Relaxed structures: Cmce LaOS(110) on P63/mmc GaS(0001)

1 cell of LaOS(110) on 4 of GaS(0001), with [001] along [1-100]; the film is strained by +4.7% and −1.0% in the plane and −1.6% along its normal. The learned potential PET-MAD placed the film on the substrate, for up to three pairs of terminations. DFT then relaxed up to 6 Å on each side of the interface, with the rest of the substrate held and the rest of the film rigid, and the same atoms of each slab alone.

The interface (24 Ga, 14 La, 14 O and 38 S atoms), relaxed in r2SCAN+rVV10:
90
Lattice="0 6.198 0 -7.1568 0 0 0 0 53.76" pbc="T T F"
S -3.578 2.069 6.794
S 0 2.069 6.794
S -5.368 5.168 6.794
S -1.789 5.168 6.794
Ga -5.368 1.036 7.874
Ga -1.789 1.036 7.874
Ga -3.579 4.135 7.874
Ga 0 4.135 7.874
Ga -5.366 1.032 10.32
Ga -1.787 1.032 10.32
Ga -7.155 4.131 10.32
Ga -3.576 4.131 10.32
S -3.578 2.066 11.396
S 0 2.066 11.396
S -5.368 5.165 11.396
S -1.789 5.165 11.396
S -5.368 1.033 14.547
S -1.789 1.033 14.547
S -3.578 4.132 14.547
S 0 4.132 14.547
Ga -3.578 2.066 15.621
Ga 0 2.066 15.621
Ga -5.368 5.165 15.621
Ga -1.789 5.165 15.621
Ga -3.578 2.066 18.058
Ga 0 2.066 18.058
Ga -5.368 5.165 18.058
Ga -1.789 5.165 18.058
S -5.368 1.033 19.131
S -1.789 1.033 19.131
S -3.578 4.132 19.131
S 0 4.132 19.131
S -3.578 2.066 22.283
S 0 2.066 22.283
S -5.368 5.165 22.283
S -1.789 5.165 22.283
Ga -1.791 1.03 23.347
Ga -0.001 4.132 23.347
Ga -5.366 1.031 23.369
Ga -3.58 4.14 23.356
Ga -5.361 0.981 25.828
Ga -1.8 1.006 25.786
Ga -7.151 4.156 25.767
Ga -3.598 4.165 25.79
S -0.01 2.07 26.838
S -3.573 2.09 26.855
S -5.387 5.138 26.915
S -1.784 5.147 26.885
S -3.734 0.311 29.487
La -1.611 2.514 29.662
O -0.123 1.09 30.33
O -0.058 3.895 30.366
S -3.376 4.886 30.774
La -5.535 2.464 31.146
La -0.429 5.589 31.925
S -2.727 1.774 32.279
O -5.959 0.926 32.877
O -5.923 4.023 32.947
S -2.063 3.274 33.593
La -4.312 5.577 33.774
La -6.405 2.474 34.715
S -1.46 0.153 34.913
O -4.77 0.942 35.55
O -4.737 4.04 35.604
S -0.896 4.817 36.234
La -3.104 2.502 36.436
La -5.204 5.578 37.374
S -0.319 1.715 37.596
O -3.572 0.939 38.209
O -3.534 4.043 38.27
S -6.787 3.255 38.877
La -1.899 5.597 39.098
La -4 2.474 40.038
S -6.212 0.153 40.236
O -2.365 0.942 40.873
O -2.332 4.04 40.927
S -5.647 4.817 41.557
La -0.699 2.502 41.759
La -2.796 5.6 42.689
S -5.044 1.681 42.854
O -1.181 0.953 43.517
O -1.149 4.052 43.592
S -4.364 3.191 44.164
La -6.671 5.594 44.514
La -1.568 2.52 45.321
S -3.749 0.048 45.645
O -7.014 1.103 46.063
O -6.949 3.886 46.12
La -5.46 2.481 46.732
S -3.347 4.661 46.989

The strained slab of Cmce LaOS(110) alone (14 La, 14 O and 14 S atoms), relaxed in r2SCAN+rVV10:
42
Lattice="0 6.198 0 -7.1568 0 0 0 0 30.72" pbc="T T F"
S -3.783 0.317 6.57
La -1.664 2.486 6.834
O -0.167 1.082 7.468
O -0.106 3.866 7.521
S -3.395 4.925 7.911
La -5.564 2.448 8.284
La -0.458 5.572 9.072
S -2.754 1.769 9.433
O -5.986 0.919 10.011
O -5.946 4.014 10.083
S -2.089 3.28 10.728
La -4.335 5.571 10.91
La -6.428 2.469 11.85
S -1.483 0.148 12.048
O -4.793 0.936 12.685
O -4.76 4.034 12.739
S -0.919 4.812 13.369
La -3.127 2.497 13.571
La -5.227 5.573 14.509
S -0.342 1.709 14.73
O -3.595 0.934 15.344
O -3.557 4.037 15.405
S -6.81 3.25 16.011
La -1.922 5.591 16.233
La -4.022 2.469 17.173
S -6.235 0.148 17.371
O -2.388 0.936 18.008
O -2.355 4.034 18.061
S -5.67 4.812 18.692
La -0.722 2.497 18.893
La -2.818 5.595 19.824
S -5.067 1.675 19.989
O -1.204 0.947 20.652
O -1.172 4.046 20.727
S -4.387 3.185 21.299
La -6.694 5.589 21.649
La -1.591 2.514 22.456
S -3.772 0.042 22.779
O -7.037 1.097 23.198
O -6.972 3.881 23.255
La -5.483 2.476 23.866
S -3.37 4.655 24.124
